Relaxed structures from a DFT study of atomic B adsorbed on Co(0001)

They can include metastable forms and reference structures, such as a clean host or a free molecule. Learned potentials proposed many of the starting structures, and made any amorphous part.

A slab (BCo64, net moment 102.4 μB), relaxed in rev-vdW-DF2 with the first 32 atoms held:
65
Lattice="9.913 0 0 -4.9565 8.5849 0 0 0 20" pbc="T T F"
Co 0 1.431 6
Co 2.478 1.431 6
Co 4.957 1.431 6
Co 7.435 1.431 6
Co -1.239 3.577 6
Co 1.239 3.577 6
Co 3.717 3.577 6
Co 6.196 3.577 6
Co -2.478 5.723 6
Co 0 5.723 6
Co 2.478 5.723 6
Co 4.957 5.723 6
Co -3.717 7.87 6
Co -1.239 7.87 6
Co 1.239 7.87 6
Co 3.717 7.87 6
Co 1.239 0.715 8.001
Co 3.717 0.715 8.001
Co 6.196 0.715 8.001
Co 8.674 0.715 8.001
Co 0 2.862 8.001
Co 2.478 2.862 8.001
Co 4.957 2.862 8.001
Co 7.435 2.862 8.001
Co -1.239 5.008 8.001
Co 1.239 5.008 8.001
Co 3.717 5.008 8.001
Co 6.196 5.008 8.001
Co -2.478 7.154 8.001
Co 0 7.154 8.001
Co 2.478 7.154 8.001
Co 4.957 7.154 8.001
Co 0.006 1.427 10.046
Co 2.483 1.426 10.034
Co 4.964 1.424 10.038
Co 7.442 1.426 10.034
Co -1.226 3.568 10.029
Co 1.24 3.569 10.03
Co 3.722 3.575 10.036
Co 6.206 3.574 10.038
Co -2.473 5.728 10.03
Co 2.486 5.727 10.03
Co 4.963 5.721 10.034
Co -3.71 7.865 10.048
Co -1.241 7.862 10.03
Co 1.254 7.863 10.029
Co 3.724 7.866 10.046
Co 0.006 5.72 10.056
Co 1.246 0.714 11.982
Co 3.716 0.72 11.975
Co 6.204 0.721 11.974
Co 8.676 0.714 11.983
Co 0.003 2.855 11.992
Co 2.485 2.853 11.974
Co 4.959 2.86 11.975
Co 7.434 2.851 11.974
Co -1.304 4.962 12.007
Co 1.306 4.97 12.01
Co 3.728 5.006 11.974
Co 6.191 5.007 11.975
Co 4.961 7.149 11.982
Co -2.475 7.152 11.995
Co 0.007 7.233 12.008
Co 2.485 7.154 11.992
B -0.007 5.727 13.129

A slab (BCo64, net moment 102.7 μB), relaxed in rev-vdW-DF2 with the first 32 atoms held:
65
Lattice="9.913 0 0 -4.9565 8.5849 0 0 0 20" pbc="T T F"
Co 0 1.431 6
Co 2.478 1.431 6
Co 4.957 1.431 6
Co 7.435 1.431 6
Co -1.239 3.577 6
Co 1.239 3.577 6
Co 3.717 3.577 6
Co 6.196 3.577 6
Co -2.478 5.723 6
Co 0 5.723 6
Co 2.478 5.723 6
Co 4.957 5.723 6
Co -3.717 7.87 6
Co -1.239 7.87 6
Co 1.239 7.87 6
Co 3.717 7.87 6
Co 1.239 0.715 8.001
Co 3.717 0.715 8.001
Co 6.196 0.715 8.001
Co 8.674 0.715 8.001
Co 0 2.862 8.001
Co 2.478 2.862 8.001
Co 4.957 2.862 8.001
Co 7.435 2.862 8.001
Co -1.239 5.008 8.001
Co 1.239 5.008 8.001
Co 3.717 5.008 8.001
Co 6.196 5.008 8.001
Co -2.478 7.154 8.001
Co 0 7.154 8.001
Co 2.478 7.154 8.001
Co 4.957 7.154 8.001
Co 0.006 1.427 10.039
Co 2.485 1.427 10.041
Co 4.965 1.428 10.037
Co 7.439 1.428 10.037
Co -1.234 3.575 10.037
Co 1.247 3.569 10.017
Co 3.725 3.575 10.037
Co 6.202 3.573 10.038
Co -2.471 5.717 10.037
Co 0.005 5.72 10.049
Co 2.485 5.72 10.049
Co 4.962 5.717 10.037
Co -3.71 7.866 10.041
Co -1.235 7.867 10.019
Co 1.244 7.866 10.049
Co 3.728 7.867 10.017
Co 1.243 0.713 11.981
Co 3.721 0.716 11.976
Co 6.199 0.713 11.994
Co 8.677 0.717 11.975
Co 0 2.858 11.975
Co 2.483 2.858 11.975
Co 4.959 2.861 11.975
Co 7.437 2.86 11.975
Co -1.236 5.006 11.994
Co 1.238 4.952 12.03
Co 3.717 5.008 11.995
Co 6.197 5.007 11.975
Co -2.477 7.151 11.976
Co -0.038 7.176 12.035
Co 2.526 7.183 12.03
Co 4.962 7.151 11.975
B 1.254 6.431 13.205
